Relaxed point defects in MgCd3Te4 (P-43m)

Each is one defect in a periodic cell, named by the atoms that it adds and removes. Nearby atoms may have rearranged, and its site needn't be the most stable one. Unless it was free, the lattice is the bulk crystal's, which may come from another functional.

One interstitial Ag atom (AgCd18Mg6Te24), relaxed in r2SCAN+rVV10 with the lattice free:
49
Lattice="-6.524 -6.52 0 -6.524 6.52 0 0 19.56 -19.5581" pbc="T T T"
Te -4.987 14.722 -17.913
Te -8.055 17.876 -17.913
Te -1.61 17.94 -17.936
Te -4.908 21.179 -17.936
Cd -9.783 19.559 -16.355
Cd -6.521 9.779 -16.276
Cd -3.259 19.559 -16.306
Cd -6.521 16.299 -16.068
Te -4.888 11.437 -14.676
Te -1.63 14.642 -14.676
Te -8.179 14.605 -14.577
Te -4.863 17.994 -14.577
Mg -6.544 6.542 -13.02
Cd -9.761 9.762 -13.014
Cd -3.281 9.797 -13.014
Mg -6.498 13.017 -13.02
Te -4.919 8.139 -11.421
Te -8.123 11.42 -11.421
Te -1.617 11.43 -11.418
Te -4.901 14.649 -11.418
Cd -9.783 6.519 -9.765
Cd -6.521 9.779 -9.783
Cd -9.783 13.039 -9.8
Cd -6.521 16.299 -9.783
Te -4.901 4.91 -8.147
Te -8.123 8.139 -8.144
Te -1.617 8.129 -8.147
Te -4.919 11.42 -8.144
Cd -9.761 9.797 -6.551
Cd -3.281 9.762 -6.551
Mg -6.498 6.542 -6.545
Mg -6.544 13.017 -6.545
Te -4.863 1.565 -4.988
Te -8.179 4.954 -4.988
Te -1.63 4.917 -4.89
Te -4.888 8.122 -4.89
Cd -6.521 3.259 -3.497
Cd -9.783 6.519 -3.259
Cd -6.521 9.779 -3.289
Cd -9.783 -0.001 -3.211
Te -8.055 1.682 -1.652
Te -4.987 4.836 -1.652
Te -4.908 -1.62 -1.629
Te -1.61 1.619 -1.629
Cd -3.259 -3.239 -0.003
Ag -9.783 -0.001 -0.003
Mg -6.496 -0.001 -0.003
Mg -0.022 -0.001 -0.003
Cd -3.259 3.238 -0.003

One interstitial Cu atom (Cd24CuMg8Te32), relaxed in r2SCAN+rVV10 with the lattice free:
65
Lattice="-13.0287 0.0122 0.0065 -0.0065 0.0065 13.0285 13.0099 13.023 13.0285" pbc="T T T"
Te 1.566 1.603 1.613
Cd -9.701 0.015 3.261
Cd -3.303 0.038 3.258
Te -1.61 1.612 4.881
Te -8.142 1.654 4.907
Mg -6.526 0.024 6.499
Mg -0.026 0.028 6.53
Cd -3.262 3.265 6.504
Cd 3.236 3.285 6.516
Te -4.923 1.631 8.11
Te 1.595 1.633 8.117
Te -1.629 4.925 8.11
Te 4.884 4.92 8.124
Cd -9.796 0.018 9.748
Cd -3.28 0.024 9.748
Cd -0.021 3.282 9.748
Cd -6.526 3.28 9.756
Cd -3.277 6.528 9.756
Cd 3.231 6.519 9.77
Te -8.12 1.599 11.388
Te -1.655 1.658 11.386
Te -4.933 4.935 11.404
Te 1.59 4.902 11.415
Te -1.596 8.122 11.388
Te 4.88 8.139 11.401
Mg -0.037 0.039 12.935
Mg -6.516 0.014 13.023
Cd -9.721 3.287 12.969
Cd -3.292 3.295 13.012
Mg -0.011 6.518 13.023
Mg 6.489 6.53 13.016
Cd -3.285 9.723 12.969
Cd 3.235 9.784 13
Te -4.926 1.644 14.628
Te -1.641 4.928 14.628
Te 4.889 4.911 14.634
Te 1.601 8.139 14.622
Te 8.108 8.13 14.634
Te 4.88 11.418 14.622
Te 11.41 11.459 14.642
Cu 0.488 12.531 15.854
Cd -6.523 3.286 16.282
Cd -0.042 3.312 16.287
Cd -3.283 6.526 16.282
Cd 3.23 6.514 16.264
Cd -0.019 9.71 16.29
Cd 6.505 9.789 16.264
Te -4.919 4.921 17.93
Te 1.588 4.926 17.922
Te 4.909 8.11 17.886
Te -1.658 8.151 17.936
Te 8.092 11.431 17.922
Te 1.588 11.431 17.962
Mg -6.527 6.529 19.543
Mg -0.028 6.535 19.528
Cd 9.728 9.789 19.545
Cd 3.324 9.695 19.577
Te 1.578 8.137 21.149
Te 4.882 11.441 21.149
Te 11.379 11.431 21.146
Te 8.093 8.142 21.152
Cd -0.022 9.805 22.777
Cd 6.493 9.795 22.799
Te 1.579 11.44 24.432
Te 8.111 11.436 24.443

One interstitial Ni atom (Cd24Mg8NiTe32), relaxed in r2SCAN+rVV10 with the lattice free:
65
Lattice="-12.9987 -0.0265 -0.05 0.05 0.0266 12.9987 13.0753 13.0501 13.0753" pbc="T T T"
Te -11.409 1.462 1.535
Cd -3.207 0.026 3.239
Cd -9.664 0.005 3.279
Te -8.056 1.643 4.888
Te -1.557 1.656 4.854
Te 1.671 4.929 4.954
Mg 0.03 0.044 6.481
Cd -3.208 3.251 6.495
Cd 3.298 3.293 6.566
Mg 0.063 6.527 6.551
Te -11.356 1.598 8.068
Te -4.865 1.604 8.078
Te -1.58 4.908 8.101
Te 4.936 4.933 8.171
Te 1.689 8.085 8.185
Cd -9.705 0.026 9.737
Cd -0.002 3.245 9.736
Cd -6.448 3.251 9.736
Cd -3.189 6.529 9.754
Cd 6.538 9.771 9.791
Cd 3.307 6.484 9.888
Te -1.607 1.577 11.337
Te -8.089 1.656 11.387
Te -4.842 4.908 11.363
Te -1.566 8.168 11.378
Te 8.132 11.421 11.442
Te 1.53 4.869 11.471
Te 4.955 8.136 11.468
Cd -3.207 3.245 12.941
Mg -6.463 0.044 12.973
Mg -6.392 6.527 13.006
Mg 0.069 6.626 13.012
Cd 3.332 3.313 13.115
Cd 3.327 9.822 13.051
Cd 9.795 9.81 13.057
Ni 0.81 3.75 13.754
Te -1.472 4.869 14.473
Te -4.825 1.624 14.586
Te -7.99 4.929 14.614
Te -4.759 8.085 14.632
Te 1.702 8.164 14.645
Te 4.991 11.434 14.664
Te 11.455 11.428 14.668
Cd -6.377 3.293 16.242
Cd 0.172 3.313 16.276
Cd -3.055 6.484 16.251
Cd 3.338 6.545 16.281
Cd 0.108 9.822 16.271
Cd 6.619 9.78 16.29
Te -4.773 4.933 17.879
Te -1.475 8.136 17.898
Te 4.985 8.161 17.928
Te 1.721 11.434 17.935
Te 8.213 11.448 17.928
Mg 6.595 6.56 19.538
Cd -3.153 9.771 19.481
Mg 6.606 13.041 19.55
Cd 3.346 9.78 19.562
Te 8.204 8.168 21.148
Te -1.501 11.421 21.076
Te 4.985 11.448 21.156
Cd 0.114 9.81 22.738
Cd 9.835 13.015 22.778
Te 1.724 11.428 24.399
Mg 13.077 13.046 26.021

One interstitial Li atom (Cd24LiMg8Te32), relaxed in r2SCAN+rVV10 with the lattice free:
65
Lattice="13.0343 0 0 0 13.0343 0 13.0344 13.0343 13.0343" pbc="T T T"
Te 4.908 4.883 1.627
Te 11.426 4.916 1.594
Te 1.618 8.142 1.594
Te 8.147 8.122 1.607
Te 4.941 11.401 1.594
Te 11.446 11.42 1.607
Te 8.167 14.627 1.594
Te 1.65 14.659 1.627
Cd 9.796 6.527 3.256
Cd 3.279 6.617 3.256
Cd 6.552 9.771 3.256
Cd 13.04 9.771 3.256
Cd 3.279 12.926 3.256
Cd 9.796 13.015 3.256
Li 3.279 16.288 3.256
Cd 6.642 16.288 3.256
Cd 12.951 16.288 3.256
Te 4.941 8.142 4.917
Te 11.446 8.122 4.904
Te 8.147 11.42 4.904
Te 14.652 11.401 4.917
Te 11.426 14.627 4.917
Te 4.908 14.659 4.885
Te 14.685 17.917 4.885
Te 8.167 17.95 4.917
Cd 9.796 9.771 6.52
Cd 16.314 9.771 6.529
Mg 6.548 13.019 6.525
Mg 13.049 13.024 6.52
Cd 9.796 16.288 6.529
Mg 6.544 19.553 6.52
Mg 13.045 19.557 6.525
Cd 16.314 16.288 6.618
Te 11.442 11.417 8.127
Te 17.962 11.42 8.124
Te 8.147 14.64 8.124
Te 14.652 14.627 8.143
Te 11.446 17.937 8.124
Te 17.975 17.95 8.143
Te 8.151 21.16 8.127
Te 14.665 21.157 8.124
Cd 9.796 13.024 9.773
Cd 16.314 13.015 9.773
Cd 13.04 16.288 9.773
Cd 19.587 16.288 9.773
Cd 9.796 19.553 9.773
Cd 16.314 19.562 9.773
Cd 13.049 22.806 9.773
Cd 19.578 22.806 9.773
Te 11.446 14.64 11.422
Te 17.975 14.627 11.402
Te 21.182 17.937 11.422
Te 14.652 17.95 11.402
Te 11.442 21.16 11.419
Te 17.962 21.157 11.422
Te 14.665 24.455 11.422
Te 21.185 24.451 11.419
Cd 16.314 16.288 12.928
Cd 22.831 16.288 13.017
Mg 13.049 19.553 13.026
Mg 19.583 19.557 13.021
Cd 16.314 22.806 13.017
Cd 22.831 22.806 13.026
Mg 13.045 26.054 13.021
Mg 19.578 26.058 13.026

One interstitial He atom (Cd24HeMg8Te32), relaxed in r2SCAN+rVV10 with the lattice free:
65
Lattice="13.0015 0.002 0.002 0.002 13.0015 -0.002 13.0054 13.0015 13.0015" pbc="T T T"
Te 4.906 4.874 1.591
Te 11.407 4.876 1.595
Te 1.621 8.09 1.593
Te 8.122 8.092 1.593
Te 4.898 11.367 1.598
Te 11.406 11.377 1.593
Te 1.624 14.591 1.589
He 4.891 14.607 1.606
Te 8.131 14.6 1.598
Cd 3.266 6.479 3.231
Cd 9.771 6.491 3.231
Cd 6.512 9.732 3.235
Cd 13.007 9.728 3.231
Cd 9.767 12.986 3.235
Cd 13.02 16.233 3.231
Cd 16.234 12.954 3.267
Cd 6.547 16.267 3.265
Te 4.903 8.09 4.876
Te 11.405 8.094 4.882
Te 8.12 11.378 4.875
Te 14.6 11.359 4.9
Te 4.908 14.591 4.873
Te 11.409 14.595 4.876
Te 8.142 17.9 4.898
Te 14.625 17.877 4.875
Cd 9.76 9.739 6.485
Cd 16.269 9.728 6.493
Mg 6.512 12.987 6.484
Mg 13.005 12.99 6.496
Cd 9.772 16.231 6.491
Cd 16.269 16.233 6.48
Mg 6.51 19.495 6.494
Mg 13.018 19.485 6.483
Te 11.402 11.376 8.099
Te 17.907 11.377 8.094
Te 8.124 14.593 8.092
Te 14.624 14.595 8.092
Te 11.407 17.882 8.094
Te 17.907 17.878 8.092
Te 8.125 21.098 8.097
Te 14.62 21.096 8.094
Cd 9.763 12.988 9.737
Cd 16.265 12.986 9.734
Cd 13.009 16.231 9.728
Cd 19.516 16.237 9.734
Cd 9.762 19.485 9.738
Cd 16.271 19.493 9.728
Cd 13.017 22.74 9.738
Cd 19.515 22.739 9.737
Te 11.408 14.593 11.377
Te 17.902 14.6 11.369
Te 14.602 17.9 11.359
Te 21.124 17.877 11.38
Te 11.404 21.098 11.375
Te 17.909 21.094 11.377
Te 14.627 24.38 11.378
Te 21.127 24.379 11.377
Cd 22.77 16.237 12.988
Cd 16.235 16.267 12.954
Mg 13.007 19.495 12.99
Mg 19.515 19.486 12.989
Cd 16.267 22.734 12.986
Cd 22.766 22.739 12.989
Mg 13.018 25.989 12.987
Mg 19.522 25.983 12.982

One interstitial B atom (BCd24Mg8Te32, net moment 1 μB), relaxed in r2SCAN+rVV10 with the lattice free:
65
Lattice="12.985 0.0503 -0.0004 0.0504 12.985 -0.0004 13.035 13.0349 13.1265" pbc="T T T"
Cd 9.82 3.307 0.096
Mg 6.548 6.545 0.062
Mg 13.009 6.5 0.089
Cd 3.309 9.818 0.096
Cd 9.778 9.776 0.059
Mg 6.503 13.007 0.089
Te 1.633 1.631 0.455
Te 14.631 8.166 1.643
Te 8.168 14.628 1.643
Te 4.939 4.936 1.7
Te 8.145 8.143 1.677
Te 11.424 11.422 1.687
Te 11.539 4.806 1.752
Te 4.809 11.537 1.752
B 14.672 14.669 2.541
Cd 9.829 6.48 3.253
Cd 16.23 6.589 3.343
Cd 6.483 9.826 3.253
Cd 13.052 9.774 3.34
Cd 9.777 13.05 3.34
Cd 6.591 16.227 3.343
Cd 16.112 13.235 3.514
Cd 13.237 16.109 3.514
Te 8.137 4.947 4.938
Te 4.95 8.134 4.939
Te 11.396 8.134 4.942
Te 8.137 11.393 4.942
Te 14.605 11.394 5.046
Te 11.396 14.603 5.046
Te 17.984 14.699 5.049
Te 14.702 17.981 5.049
Mg 6.546 6.543 6.578
Cd 9.765 9.762 6.575
Cd 16.324 9.802 6.593
Mg 19.539 13.021 6.599
Cd 9.805 16.321 6.593
Mg 13.023 19.536 6.599
Mg 12.999 12.996 6.66
Cd 16.353 16.351 6.657
Te 14.632 8.156 8.139
Te 8.158 14.63 8.139
Te 11.377 11.375 8.249
Te 17.935 11.436 8.237
Te 14.661 14.658 8.201
Te 11.439 17.933 8.237
Te 18.002 18 8.25
Te 21.173 21.171 8.229
Cd 22.66 13.04 9.826
Cd 19.665 16.349 9.83
Cd 16.351 19.662 9.83
Cd 13.043 22.658 9.826
Cd 16.272 13.055 9.868
Cd 13.058 16.269 9.868
Cd 22.791 19.576 9.911
Cd 19.578 22.788 9.911
Te 18.055 14.654 11.411
Te 24.297 14.696 11.411
Te 14.657 18.053 11.411
Te 14.698 24.295 11.411
Te 21.186 17.958 11.583
Te 24.447 21.15 11.576
Te 17.96 21.184 11.583
Te 21.153 24.444 11.576
Mg 12.766 12.763 12.818
Cd 16.647 16.645 12.781

One interstitial O atom (Cd24Mg8OTe32), relaxed in r2SCAN+rVV10 with the lattice free:
65
Lattice="0.0376 13.0123 0.0279 0.0376 0.0278 13.0123 13.1084 13.0776 13.0777" pbc="T T T"
Cd 0.057 9.777 3.238
Cd 3.49 13.022 3.484
Te 1.677 4.856 4.854
Te 1.671 11.413 4.907
Mg 0.07 6.465 6.462
Cd 3.324 9.799 6.541
Mg 0.064 13.014 6.526
Cd 3.346 16.3 6.582
Te 1.696 8.057 8.054
Te 1.683 14.627 8.13
Te 4.968 11.437 8.155
Te 4.996 17.941 8.176
Cd 0.057 3.241 9.774
Cd 3.324 6.543 9.796
Cd 6.578 9.791 9.788
Cd 3.286 13.014 9.814
Cd 6.568 16.261 9.82
Te 1.64 11.267 11.265
Te 1.671 4.91 11.41
Te 4.968 8.157 11.434
Te 8.184 11.441 11.438
Te 8.203 17.93 11.427
Te 4.931 14.643 11.455
Cd 3.49 3.487 13.019
Mg 0.064 6.529 13.011
Cd 3.285 9.817 13.011
Cd 9.839 16.3 13.046
Mg 6.699 19.626 13.037
Mg 6.575 13.055 13.052
Cd 9.904 22.838 13.063
O 1.55 13.672 13.669
Te 1.683 8.133 14.624
Te 4.931 11.457 14.64
Te 11.483 17.964 14.649
Te 8.2 14.661 14.659
Te 5.14 18.07 14.717
Te 8.27 21.212 14.683
Te 11.528 24.468 14.687
Te 2.099 14.96 14.957
Cd 3.346 6.585 16.297
Cd 6.568 9.822 16.259
Cd 9.839 13.049 16.298
Cd 6.68 16.341 16.338
Cd 13.022 16.348 16.345
Cd 9.901 19.603 16.33
Te 4.996 8.178 17.939
Te 8.203 11.429 17.927
Te 11.483 14.652 17.962
Te 8.28 17.986 17.983
Te 11.574 21.188 17.964
Te 5.14 14.719 18.067
Mg 6.699 13.04 19.624
Cd 9.901 16.333 19.6
Mg 6.644 19.581 19.579
Cd 9.902 22.816 19.558
Te 8.27 14.686 21.209
Te 11.574 17.967 21.185
Te 8.262 21.187 21.184
Te 11.537 24.464 21.171
Cd 13.134 22.729 22.726
Cd 9.904 13.066 22.836
Cd 9.902 19.561 22.814
Te 11.528 14.69 24.465
Te 11.537 21.174 24.462
Mg 13.179 25.967 25.964
